Relaxed structures from a DFT study of interstitial H in amorphous Ga-Zn oxide (Ga:Zn = 5:1)

They can include metastable forms and reference structures, such as a clean host or a free molecule. Learned potentials proposed many of the starting structures, and made any amorphous part.

A periodic cell (Ga60HO102Zn12, charge +1), relaxed in r2SCAN:
175
Lattice="12.8269 0 0 0 12.8269 0 0 0 12.8269" pbc="T T T"
O 5.467 6.063 0.078
O 8.252 5.039 0.236
Ga 5.02 12.754 0.246
Ga 1.55 4.058 0.303
O 2.431 8.707 0.289
Ga 8.417 9.026 0.447
Ga 6.38 4.561 0.566
O 6.689 2.759 0.719
O 10.24 8.845 0.75
Ga 3.839 9.81 0.804
Ga 1.262 11.751 0.782
O 11.18 1.098 0.896
O 0.021 10.334 0.868
O 12.453 4.843 0.967
O 12.727 7.644 1.148
Ga 5.744 7.578 1.33
Ga 11.008 10.499 1.299
O 3.719 0.69 1.376
Ga 0.158 1.79 1.386
O 2.184 5.54 1.356
Ga 3.543 2.473 1.497
O 6.34 12.497 1.488
Ga 1.176 9.016 1.617
O 9.286 11.22 1.666
O 7.459 8.201 1.829
O 2.462 10.808 1.801
O 1.773 2.915 1.96
O 0.808 0.174 2.119
Zn 7.064 1.368 2.055
Ga 8.67 4.923 2.077
Ga 0.623 6.256 2.078
O 4.526 3.85 2.335
O 4.942 9.492 2.278
Ga 11.371 4.402 2.435
O 10.108 5.98 2.434
Ga 10.388 1.634 2.477
O 9.67 3.427 2.477
O 6.906 5.039 2.46
Ga 3.542 5.48 2.554
O 4.726 6.826 2.664
O 12.057 2.69 2.783
Zn 5.685 11.253 2.83
O 1.573 7.771 3.038
O 8.772 0.858 3.085
O 11.661 10.634 3.143
Ga 8.806 11.826 3.32
Zn 2.857 12.767 3.394
O 12.462 5.551 3.546
Ga 12.628 12.161 3.495
Ga 5.923 3.958 3.627
Ga 7.729 8.895 3.561
O 6.795 2.384 3.708
O 7.355 10.715 3.693
O 11.319 0.56 3.822
Zn 4.632 8.42 3.839
Zn 1.828 3.345 3.965
Ga 10.626 6.889 3.952
O 9.452 8.42 4.008
O 4.378 11.807 4.122
O 2.991 1.802 4.291
O 2.865 5.088 4.253
O 11.899 8.16 4.348
Ga 10.772 9.71 4.561
Ga 0.828 7.716 4.723
O 6.461 8.193 4.663
O 1.203 12.136 4.659
Ga 8.288 1.891 4.775
Ga 11.872 1.954 4.941
O 9.633 11.202 4.851
O 0.285 3.313 5.136
O 10.104 2.511 5.325
O 5.515 4.793 5.257
O 3.647 7.714 5.289
O 10.547 5.644 5.376
Ga 12.377 4.975 5.629
Ga 3.922 5.884 5.553
O 7.998 0.332 5.714
O 1.373 9.143 5.809
Ga 4.896 11.823 5.849
Ga 3.501 1.748 6.026
O 0.715 6.381 6.022
O 7.599 2.953 6.222
Ga 8.246 11.296 6.155
O 12.154 0.749 6.411
O 4.987 0.768 6.412
Ga 7.036 8.018 6.389
O 11.234 9.833 6.422
Ga 0.931 12.662 6.388
Ga 3.126 9.018 6.519
Ga 6.874 4.565 6.635
O 7.707 6.257 6.558
O 8.406 9.251 6.618
O 6.462 11.173 6.656
O 4 10.548 6.86
Zn 6.782 1.25 6.978
Ga 9.551 5.95 6.955
Ga 0.123 9.721 7.017
O 2.276 0.798 7.084
Ga 10.075 3.059 7.088
Zn 10.584 0.05 7.16
O 3.203 3.082 7.309
O 11.754 4.032 7.264
O 4.075 5.93 7.397
Ga 9.976 8.909 7.509
O 5.704 8.448 7.591
O 0.854 11.287 7.62
O 9.278 11.655 7.701
Zn 1.146 7.108 7.837
O 10.403 7.211 7.83
O 9.116 4.4 7.865
O 2.832 8.146 8.113
O 9.943 1.608 8.212
Ga 4.155 4.302 8.22
Ga 5.742 10.309 8.158
O 6.039 4.217 8.288
O 0.038 8.64 8.471
Ga 2.35 1.779 8.686
Ga 4.491 7.501 8.655
O 6.994 0.998 8.843
Ga 12.656 4.126 8.869
O 1.028 5.528 8.868
O 10.069 9.497 9.309
O 7.228 10.102 9.327
Ga 8.84 10.911 9.347
O 4.799 11.509 9.304
Ga 8.697 1.033 9.451
O 0.95 2.782 9.509
Ga 1.204 11.468 9.457
O 1.498 0.403 9.742
Zn 5.367 0.464 9.696
O 3.921 1.794 9.726
Zn 9.518 4.054 9.785
Ga 11.818 9.274 9.836
Ga 6.5 4.965 9.937
O 3.525 4.42 9.963
O 5.433 6.47 9.962
O 12.28 11.084 9.981
O 11.384 4.247 10.184
O 4.837 8.896 10.188
O 8.227 5.42 10.262
Ga 2.071 5.502 10.364
O 2.189 10.261 10.408
O 9.01 12.329 10.482
Ga 3.993 10.512 10.593
O 8.711 2.417 10.75
O 11.463 1.048 10.924
Ga 0.506 1.525 10.929
O 2.864 7.061 10.892
Ga 4.237 3.032 11.045
Zn 6.743 9.236 10.988
O 6.023 3.664 11.204
O 12.487 8.421 11.282
Zn 1.64 8.566 11.344
Ga 11.835 12.106 11.439
Ga 4.622 7.228 11.503
O 5.705 0.922 11.651
O 0.885 5.027 11.654
Ga 8.77 6.288 11.769
Ga 7.182 2.058 11.896
Ga 11.81 4.789 11.938
O 7.975 7.892 11.863
O 10.63 6.314 12.004
O 0.675 12.596 12.122
Ga 10.222 1.724 12.18
O 7.7 10.452 12.354
O 4.253 11.187 12.352
O 10.593 11.294 12.412
O 0.548 2.506 12.517
O 3.332 3.288 12.621
O 10.431 3.541 12.566
Ga 8.8 11.899 12.578
H 9.564 3.987 12.697
Ga 11.475 7.8 12.69
O 5.154 8.566 12.696
O 8.592 0.908 12.797

A periodic cell (Ga60HO102Zn12, charge +1), relaxed in HSE06:
175
Lattice="12.8269 0 0 0 12.8269 0 0 0 12.8269" pbc="T T T"
O 5.486 6.06 0.065
O 8.269 5.045 0.235
Ga 5.017 12.752 0.245
Ga 1.54 4.055 0.309
O 2.425 8.712 0.282
Ga 8.418 9.021 0.442
Ga 6.403 4.564 0.55
O 6.703 2.765 0.707
O 10.24 8.852 0.737
Ga 3.835 9.806 0.801
Ga 1.25 11.748 0.796
O 11.178 1.113 0.909
O 0.012 10.333 0.888
O 12.445 4.842 0.959
O 12.733 7.644 1.133
Ga 5.745 7.568 1.317
Ga 11.004 10.5 1.303
O 3.724 0.702 1.363
Ga 0.156 1.791 1.398
O 2.171 5.53 1.37
Ga 3.537 2.478 1.484
O 6.324 12.508 1.497
Ga 1.18 9.018 1.611
O 9.289 11.224 1.663
O 7.452 8.208 1.821
O 2.449 10.791 1.792
O 1.774 2.912 1.965
O 0.796 0.171 2.124
Zn 7.065 1.373 2.056
Ga 8.675 4.919 2.074
Ga 0.617 6.264 2.076
O 4.517 3.84 2.346
O 4.934 9.495 2.273
Ga 11.376 4.406 2.434
O 6.911 5.027 2.445
O 10.102 5.975 2.45
Ga 10.39 1.642 2.489
O 9.681 3.432 2.467
Ga 3.54 5.472 2.551
O 4.725 6.817 2.644
O 12.058 2.698 2.783
Zn 5.68 11.249 2.83
O 1.554 7.779 3.036
O 8.777 0.86 3.091
O 11.646 10.652 3.15
Ga 8.803 11.827 3.312
Zn 2.856 12.78 3.438
O 12.455 5.562 3.536
Ga 12.621 12.168 3.503
Ga 5.925 3.96 3.617
Ga 7.732 8.895 3.553
O 6.808 2.397 3.704
O 7.359 10.71 3.674
O 11.327 0.578 3.828
Zn 4.652 8.403 3.828
Zn 1.832 3.347 3.974
Ga 10.627 6.889 3.955
O 9.452 8.42 4.001
O 4.381 11.812 4.132
O 2.977 1.801 4.329
O 2.875 5.089 4.254
O 11.893 8.166 4.339
Ga 10.764 9.712 4.556
Ga 0.815 7.723 4.719
O 6.477 8.189 4.66
O 1.188 12.143 4.673
Ga 8.282 1.892 4.784
O 9.619 11.198 4.843
Ga 11.866 1.965 4.952
O 0.27 3.328 5.127
O 5.523 4.803 5.242
O 10.097 2.514 5.336
O 3.663 7.716 5.286
O 10.553 5.655 5.386
Ga 3.932 5.89 5.543
Ga 12.373 4.982 5.636
O 7.996 0.335 5.716
O 1.376 9.133 5.816
Ga 4.897 11.814 5.855
O 0.705 6.388 6.015
Ga 3.496 1.737 6.055
O 7.581 2.956 6.221
Ga 8.249 11.299 6.153
O 4.977 0.754 6.42
O 12.151 0.759 6.412
Ga 7.046 8.016 6.385
O 11.238 9.824 6.41
Ga 0.922 12.671 6.4
Ga 3.13 9.008 6.517
Ga 6.864 4.567 6.628
O 7.706 6.251 6.555
O 8.41 9.248 6.613
O 6.466 11.165 6.647
O 4.011 10.531 6.856
Zn 6.775 1.25 6.978
Ga 9.545 5.95 6.957
Ga 0.123 9.726 7.012
O 2.262 0.802 7.107
Ga 10.09 3.062 7.097
Zn 10.578 0.07 7.172
O 3.216 3.067 7.335
O 11.763 4.026 7.269
O 4.079 5.925 7.383
Ga 9.979 8.913 7.501
O 5.72 8.445 7.595
O 0.84 11.292 7.623
O 9.286 11.648 7.689
Zn 1.143 7.103 7.835
O 10.379 7.216 7.832
O 9.126 4.398 7.86
O 2.845 8.129 8.105
O 9.934 1.616 8.22
Ga 4.153 4.311 8.219
Ga 5.755 10.308 8.154
O 6.034 4.23 8.284
O 0.034 8.642 8.459
Ga 4.504 7.499 8.647
Ga 2.348 1.779 8.709
O 6.993 0.983 8.841
Ga 12.657 4.127 8.878
O 1.025 5.529 8.878
O 10.081 9.508 9.294
O 7.242 10.1 9.315
Ga 8.848 10.914 9.334
O 4.816 11.496 9.308
Ga 8.688 1.034 9.456
O 0.939 2.774 9.514
Ga 1.205 11.47 9.459
Zn 5.365 0.462 9.706
O 1.488 0.402 9.754
O 3.906 1.785 9.76
Zn 9.511 4.051 9.787
Ga 11.822 9.274 9.826
Ga 6.495 4.963 9.937
O 3.516 4.421 9.957
O 5.421 6.461 9.957
O 12.29 11.078 9.99
O 11.381 4.26 10.181
O 4.847 8.889 10.194
O 8.218 5.414 10.269
Ga 2.067 5.502 10.371
O 2.203 10.263 10.39
O 9.017 12.326 10.469
Ga 4.003 10.505 10.592
O 8.691 2.415 10.743
O 11.467 1.044 10.942
Ga 0.503 1.523 10.94
O 2.86 7.054 10.903
Ga 4.228 3.049 11.046
Zn 6.764 9.234 10.973
O 6.013 3.663 11.198
O 12.484 8.427 11.273
Zn 1.643 8.573 11.338
Ga 11.845 12.102 11.442
Ga 4.619 7.229 11.496
O 5.723 0.905 11.656
O 0.883 5.011 11.655
Ga 8.779 6.288 11.761
Ga 7.184 2.048 11.894
Ga 11.806 4.796 11.933
O 7.984 7.889 11.86
O 10.635 6.323 11.999
O 0.678 12.583 12.129
Ga 10.229 1.719 12.194
O 7.716 10.448 12.349
O 4.26 11.179 12.352
O 10.602 11.306 12.421
O 0.561 2.49 12.53
O 10.425 3.541 12.541
O 3.325 3.299 12.621
Ga 8.81 11.893 12.573
H 9.566 3.986 12.693
Ga 11.479 7.809 12.684
O 5.138 8.552 12.7
O 8.602 0.899 12.78

A periodic cell (Ga60O102Zn12), relaxed in r2SCAN:
174
Lattice="12.8269 0 0 0 12.8269 0 0 0 12.8269" pbc="T T T"
O 5.356 6.085 0.124
O 8.086 5.136 0.22
Ga 5.057 12.782 0.225
Ga 1.533 4.067 0.311
O 2.412 8.815 0.326
Ga 8.431 9.036 0.425
Ga 6.299 4.592 0.625
O 6.677 2.779 0.738
O 10.253 8.84 0.759
Ga 3.845 9.895 0.814
Ga 1.285 11.764 0.791
O 11.212 1.042 0.914
O 0.069 10.331 0.95
O 12.52 4.822 1.005
O 12.711 7.58 1.137
O 3.783 0.749 1.346
Ga 5.713 7.631 1.336
Ga 11.019 10.497 1.304
Ga 0.166 1.776 1.397
O 2.203 5.559 1.358
Ga 3.561 2.515 1.482
O 6.359 12.485 1.481
Ga 1.109 8.924 1.614
O 9.296 11.217 1.661
O 7.444 8.238 1.808
O 2.618 11.034 1.795
Ga 8.69 4.81 1.932
O 1.793 2.926 1.976
O 0.807 0.17 2.145
Zn 7.061 1.367 2.053
Ga 0.612 6.196 2.098
O 4.56 3.878 2.327
O 4.946 9.488 2.276
Ga 11.343 4.346 2.378
O 10.106 5.905 2.374
Ga 10.371 1.586 2.46
O 9.64 3.354 2.543
O 6.952 4.999 2.496
Ga 3.56 5.496 2.554
O 4.746 6.838 2.694
O 12.058 2.663 2.802
Zn 5.706 11.253 2.824
O 1.564 7.754 3.045
O 8.748 0.824 3.105
O 11.643 10.625 3.151
Ga 8.826 11.798 3.319
Zn 2.875 12.702 3.298
Ga 7.73 8.875 3.55
Ga 12.612 12.154 3.513
Ga 5.958 3.942 3.647
O 12.421 5.522 3.557
O 6.772 2.33 3.737
O 7.363 10.705 3.714
O 11.281 0.539 3.821
Ga 10.621 6.826 3.896
Zn 4.629 8.435 3.854
Zn 1.857 3.318 3.972
O 9.447 8.373 3.98
O 4.392 11.784 4.118
O 3.005 1.759 4.28
O 2.874 5.085 4.251
O 11.892 8.122 4.282
Ga 10.772 9.655 4.546
Ga 0.808 7.715 4.731
O 6.456 8.198 4.662
O 1.166 12.11 4.692
Ga 8.312 1.905 4.778
Ga 11.875 1.974 4.894
O 9.636 11.151 4.851
O 0.31 3.311 5.137
O 10.114 2.542 5.334
O 5.519 4.785 5.268
O 3.644 7.715 5.295
O 10.539 5.644 5.371
Ga 3.933 5.88 5.548
Ga 12.378 4.974 5.6
O 8.247 0.354 5.836
O 1.362 9.136 5.819
Ga 4.882 11.811 5.846
Ga 3.501 1.717 6.018
O 0.707 6.383 6.023
O 7.558 2.928 6.214
Ga 8.253 11.197 6.159
O 5.006 0.752 6.408
O 12.073 0.764 6.371
Ga 7.025 7.988 6.384
O 11.242 9.759 6.397
Ga 0.854 12.697 6.4
Ga 3.115 9.011 6.526
O 7.699 6.242 6.557
O 8.405 9.206 6.604
O 6.469 11.191 6.642
Ga 6.88 4.547 6.655
Zn 10.295 0.159 6.862
Ga 9.549 5.949 6.948
O 4.01 10.531 6.862
Zn 6.819 1.212 6.978
Ga 0.117 9.743 7.029
O 2.243 0.808 7.076
Ga 10.133 3.073 7.112
O 3.23 3.065 7.305
O 11.777 4.055 7.258
O 4.076 5.937 7.393
Ga 9.977 8.91 7.528
O 5.71 8.449 7.593
O 0.849 11.305 7.627
O 9.315 11.548 7.673
O 9.107 4.392 7.841
Zn 1.125 7.119 7.841
O 10.389 7.205 7.84
O 2.826 8.143 8.123
O 9.935 1.605 8.193
Ga 4.147 4.311 8.218
Ga 5.753 10.319 8.157
O 6.031 4.225 8.303
O 0.037 8.661 8.488
Ga 2.358 1.784 8.684
Ga 4.493 7.515 8.664
O 7.035 0.929 8.833
Ga 12.656 4.142 8.879
O 1.026 5.546 8.877
O 10.064 9.48 9.335
O 7.234 10.113 9.324
Ga 8.854 10.921 9.343
O 4.806 11.534 9.282
Ga 8.73 1.054 9.474
O 0.954 2.788 9.5
Ga 1.19 11.485 9.467
Zn 5.397 0.484 9.71
O 3.93 1.805 9.737
O 1.516 0.414 9.755
Zn 9.491 4.076 9.8
Ga 11.816 9.294 9.857
O 3.499 4.438 9.955
Ga 6.493 4.982 9.951
O 5.401 6.475 9.981
O 12.274 11.1 9.995
O 11.358 4.251 10.152
O 8.214 5.469 10.22
O 4.833 8.911 10.169
Ga 2.042 5.513 10.392
O 2.199 10.278 10.4
O 9.052 12.333 10.482
Ga 4.005 10.534 10.572
O 8.686 2.456 10.725
O 11.471 1.084 10.947
Ga 0.511 1.537 10.928
O 2.827 7.073 10.95
Ga 4.229 3.065 11.041
Zn 6.753 9.235 10.984
O 6.007 3.689 11.212
O 12.493 8.459 11.312
Zn 1.643 8.609 11.357
Ga 11.816 12.144 11.441
Ga 4.596 7.229 11.528
O 5.77 0.936 11.643
O 0.84 4.99 11.646
Ga 8.764 6.264 11.772
O 7.992 7.904 11.843
Ga 7.221 2.113 11.919
Ga 11.732 4.712 11.961
O 10.621 6.313 11.981
O 0.675 12.563 12.12
Ga 10.277 1.859 12.24
O 7.734 10.475 12.334
O 4.299 11.216 12.316
O 10.616 11.273 12.417
O 0.636 2.451 12.541
O 3.344 3.345 12.621
Ga 8.832 11.934 12.553
O 10.489 3.58 12.685
Ga 11.459 7.774 12.677
O 5.132 8.6 12.684
O 8.639 0.946 12.797

A periodic cell (Ga60O102Zn12), relaxed in HSE06:
174
Lattice="12.8269 0 0 0 12.8269 0 0 0 12.8269" pbc="T T T"
O 5.371 6.09 0.108
O 8.106 5.16 0.222
Ga 5.062 12.788 0.218
Ga 1.518 4.063 0.312
O 2.396 8.852 0.336
Ga 8.432 9.029 0.422
Ga 6.327 4.607 0.6
O 6.69 2.796 0.718
O 10.253 8.852 0.76
Ga 3.846 9.908 0.816
Ga 1.288 11.763 0.806
O 11.215 1.048 0.936
O 12.501 4.819 0.997
O 0.073 10.337 1.001
O 12.707 7.569 1.116
O 3.808 0.779 1.334
Ga 5.705 7.633 1.324
Ga 11.016 10.505 1.318
Ga 0.169 1.779 1.408
O 2.184 5.551 1.367
Ga 3.56 2.534 1.464
O 6.358 12.506 1.477
Ga 1.09 8.903 1.612
O 9.315 11.255 1.66
O 7.438 8.234 1.795
O 2.657 11.084 1.782
Ga 8.696 4.829 1.935
Zn 7.071 1.386 2.048
O 1.796 2.927 1.973
O 0.797 0.169 2.146
Ga 0.595 6.189 2.091
O 4.55 3.882 2.329
O 4.945 9.486 2.266
Ga 11.346 4.357 2.39
O 10.103 5.919 2.394
Ga 10.398 1.607 2.49
O 9.659 3.377 2.521
O 6.953 5.009 2.472
Ga 3.55 5.492 2.552
O 4.733 6.836 2.673
O 12.063 2.676 2.79
Zn 5.717 11.253 2.812
O 1.527 7.75 3.045
O 8.775 0.843 3.098
O 11.623 10.642 3.169
Ga 8.816 11.817 3.319
Zn 2.918 12.7 3.284
Ga 7.733 8.875 3.535
Ga 12.623 12.151 3.517
Ga 5.961 3.963 3.624
O 12.418 5.528 3.556
O 6.789 2.367 3.717
O 7.376 10.692 3.657
O 11.324 0.558 3.85
Zn 4.662 8.422 3.85
Ga 10.607 6.837 3.913
Zn 1.85 3.309 3.975
O 9.442 8.381 3.988
O 4.422 11.788 4.121
O 2.88 5.08 4.25
O 2.978 1.747 4.305
O 11.871 8.132 4.307
Ga 10.751 9.674 4.557
Ga 0.782 7.705 4.731
O 6.48 8.196 4.664
O 1.179 12.071 4.688
Ga 8.287 1.884 4.777
O 9.615 11.166 4.85
Ga 11.868 1.952 4.96
O 0.284 3.305 5.131
O 5.53 4.798 5.25
O 3.658 7.714 5.287
O 10.099 2.494 5.354
O 10.533 5.642 5.376
Ga 3.941 5.883 5.534
Ga 12.359 4.963 5.606
O 8.001 0.318 5.706
O 1.359 9.107 5.828
Ga 4.905 11.798 5.847
Ga 3.494 1.707 6.03
O 0.686 6.371 6.018
O 7.567 2.94 6.216
Ga 8.257 11.289 6.161
O 4.976 0.733 6.419
O 12.161 0.748 6.424
Ga 7.05 8.011 6.387
O 11.242 9.788 6.408
Ga 0.93 12.653 6.391
Ga 3.119 8.998 6.519
Ga 6.873 4.556 6.642
O 7.702 6.248 6.56
O 8.417 9.232 6.623
O 6.471 11.142 6.641
O 4.006 10.519 6.844
Zn 6.776 1.232 6.964
Ga 9.543 5.938 6.954
Ga 0.121 9.726 7.028
O 2.261 0.795 7.104
Ga 10.092 3.056 7.112
Zn 10.587 0.066 7.186
O 3.23 3.053 7.316
O 11.759 4.024 7.251
O 4.071 5.93 7.375
Ga 9.982 8.897 7.516
O 5.724 8.443 7.595
O 0.851 11.285 7.635
O 9.307 11.623 7.688
O 9.107 4.388 7.849
Zn 1.127 7.103 7.834
O 10.384 7.199 7.833
O 2.835 8.124 8.111
O 9.938 1.603 8.225
Ga 4.137 4.316 8.21
Ga 5.76 10.308 8.159
O 6.019 4.239 8.289
O 0.029 8.647 8.482
Ga 4.503 7.509 8.649
Ga 2.354 1.786 8.697
O 7.013 0.911 8.81
Ga 12.642 4.135 8.869
O 1.011 5.539 8.881
O 10.079 9.503 9.305
O 7.24 10.111 9.325
Ga 8.851 10.919 9.342
O 4.813 11.516 9.283
Ga 8.688 1.045 9.474
O 0.932 2.776 9.491
Ga 1.201 11.485 9.474
Zn 5.382 0.481 9.71
O 1.507 0.413 9.762
O 3.912 1.805 9.76
Zn 9.481 4.065 9.817
Ga 11.82 9.299 9.846
O 3.478 4.44 9.939
Ga 6.484 4.981 9.941
O 5.379 6.464 9.971
O 12.277 11.106 9.981
O 11.351 4.278 10.135
O 8.201 5.469 10.221
O 4.837 8.9 10.17
Ga 2.027 5.512 10.394
O 2.21 10.277 10.394
O 9.049 12.329 10.471
Ga 4.015 10.524 10.575
O 8.627 2.459 10.689
Ga 0.508 1.537 10.931
O 11.481 1.067 10.962
Ga 4.216 3.087 11.035
O 2.811 7.063 10.972
Zn 6.762 9.237 10.984
O 5.986 3.704 11.204
O 12.481 8.487 11.316
Zn 1.643 8.615 11.364
Ga 11.836 12.13 11.448
Ga 4.587 7.226 11.519
O 5.784 0.928 11.637
O 0.83 4.974 11.645
Ga 8.767 6.27 11.757
O 8.008 7.911 11.832
Ga 7.22 2.109 11.911
Ga 11.723 4.716 11.946
O 10.621 6.324 11.973
O 0.689 12.534 12.121
Ga 10.299 1.836 12.265
O 7.751 10.475 12.343
O 4.317 11.213 12.311
O 10.631 11.273 12.421
O 0.643 2.433 12.547
O 3.329 3.359 12.612
O 10.474 3.571 12.622
Ga 8.847 11.931 12.569
Ga 11.449 7.785 12.67
O 5.108 8.592 12.68
O 8.655 0.945 12.767

A periodic cell (Ga60HO102Zn12, charge +1), relaxed in r2SCAN:
175
Lattice="12.8269 0 0 0 12.8269 0 0 0 12.8269" pbc="T T T"
O 5.476 6.062 0.085
O 8.254 5.04 0.242
Ga 1.555 4.059 0.309
O 2.437 8.706 0.287
Ga 5.022 12.751 0.254
Ga 8.423 9.039 0.452
Ga 6.382 4.554 0.569
O 6.703 2.754 0.73
O 10.249 8.845 0.737
Ga 3.843 9.81 0.809
Ga 1.263 11.753 0.789
O 11.185 1.109 0.897
O 0.025 10.332 0.857
O 12.46 4.84 0.975
O 12.734 7.644 1.152
Ga 5.755 7.576 1.334
Ga 11.014 10.495 1.295
O 3.719 0.687 1.379
Ga 0.162 1.792 1.395
O 2.19 5.538 1.364
Ga 3.544 2.469 1.505
O 6.337 12.491 1.502
Ga 1.184 9.019 1.616
O 9.274 11.185 1.665
O 7.462 8.219 1.836
O 2.457 10.8 1.807
O 1.774 2.914 1.97
O 0.81 0.175 2.13
Zn 7.056 1.361 2.068
Ga 8.67 4.914 2.08
Ga 0.632 6.259 2.086
O 4.53 3.844 2.343
O 4.943 9.502 2.289
Ga 11.375 4.4 2.441
O 10.11 5.968 2.441
Ga 10.372 1.627 2.469
O 9.671 3.417 2.479
O 6.908 5.023 2.471
Ga 3.553 5.48 2.557
O 4.734 6.829 2.666
O 12.058 2.687 2.804
Zn 5.682 11.254 2.847
O 1.588 7.775 3.038
O 8.758 0.847 3.098
O 11.667 10.638 3.135
Ga 8.821 11.814 3.313
Zn 2.835 12.776 3.421
O 12.466 5.552 3.549
Ga 12.616 12.17 3.504
Ga 5.924 3.944 3.641
Ga 7.732 8.9 3.571
O 6.795 2.365 3.729
O 7.357 10.729 3.737
O 11.29 0.559 3.808
Zn 4.626 8.421 3.839
Zn 1.845 3.353 3.974
Ga 10.636 6.886 3.951
O 9.459 8.419 4
O 4.364 11.812 4.13
O 3.007 1.811 4.298
O 2.873 5.093 4.257
O 11.916 8.159 4.318
Ga 10.789 9.699 4.55
Ga 0.842 7.73 4.724
O 6.458 8.193 4.662
O 1.177 12.168 4.683
Ga 8.308 1.912 4.789
O 9.647 11.191 4.846
Ga 11.878 1.984 4.897
O 0.302 3.33 5.14
O 10.115 2.562 5.317
O 5.515 4.793 5.264
O 3.652 7.718 5.297
O 10.563 5.657 5.386
Ga 12.396 4.991 5.631
Ga 3.926 5.888 5.56
O 8.223 0.369 5.835
O 1.382 9.157 5.809
Ga 4.878 11.829 5.856
Ga 3.505 1.747 6.038
O 0.73 6.396 6.024
Ga 8.245 11.22 6.147
O 7.575 2.947 6.223
O 5.007 0.775 6.41
O 12.075 0.773 6.37
Ga 7.026 7.998 6.387
O 11.243 9.802 6.404
Ga 0.858 12.71 6.41
Ga 3.129 9.021 6.527
Ga 6.872 4.561 6.645
O 7.707 6.248 6.557
O 8.402 9.226 6.597
O 6.466 11.211 6.649
Zn 10.322 0.147 6.879
O 4.014 10.546 6.874
Zn 6.814 1.233 6.989
Ga 9.554 5.961 6.958
Ga 0.126 9.741 7.015
O 2.25 0.816 7.08
Ga 10.129 3.079 7.099
O 3.219 3.081 7.321
O 11.782 4.054 7.275
O 4.087 5.933 7.405
Ga 9.977 8.928 7.515
O 5.71 8.454 7.595
O 0.849 11.308 7.619
O 9.298 11.573 7.673
Zn 1.149 7.118 7.845
O 10.389 7.225 7.842
O 9.129 4.402 7.858
O 2.841 8.149 8.12
O 9.932 1.615 8.189
Ga 4.164 4.306 8.23
Ga 5.754 10.321 8.154
O 6.047 4.218 8.302
O 0.049 8.653 8.467
Ga 2.359 1.779 8.694
Ga 4.499 7.507 8.665
O 7.012 0.986 8.856
Ga 12.675 4.134 8.885
O 1.044 5.537 8.877
O 10.074 9.489 9.326
O 7.241 10.104 9.315
Ga 8.857 10.917 9.336
O 4.813 11.514 9.308
Ga 8.722 1.043 9.453
O 0.966 2.787 9.522
Ga 1.208 11.47 9.454
O 1.508 0.404 9.75
Zn 5.382 0.467 9.707
O 3.93 1.793 9.736
Zn 9.526 4.062 9.781
Ga 11.825 9.268 9.838
Ga 6.507 4.967 9.95
O 3.537 4.423 9.975
O 5.443 6.473 9.97
O 12.3 11.07 10.005
O 11.392 4.246 10.19
O 4.851 8.899 10.197
O 8.235 5.421 10.27
Ga 2.083 5.508 10.376
O 2.202 10.265 10.401
O 9.024 12.332 10.479
Ga 4.004 10.516 10.595
O 8.725 2.422 10.756
O 11.472 1.053 10.927
Ga 0.516 1.526 10.937
O 2.877 7.068 10.894
Zn 6.764 9.235 10.974
Ga 4.244 3.032 11.054
O 6.031 3.664 11.219
O 12.502 8.401 11.274
Zn 1.651 8.574 11.341
Ga 11.845 12.11 11.44
Ga 4.632 7.234 11.511
O 5.715 0.92 11.662
O 0.892 5.031 11.661
Ga 8.776 6.292 11.777
Ga 7.195 2.054 11.905
Ga 11.816 4.789 11.945
O 7.974 7.893 11.875
O 10.635 6.311 12.011
O 0.68 12.609 12.134
Ga 10.231 1.731 12.177
O 7.706 10.455 12.341
O 4.258 11.187 12.357
O 10.601 11.311 12.423
O 0.551 2.51 12.526
O 3.337 3.287 12.63
O 10.437 3.545 12.575
Ga 8.806 11.901 12.55
H 9.568 3.991 12.699
Ga 11.488 7.797 12.687
O 5.156 8.567 12.71
O 8.604 0.906 12.8
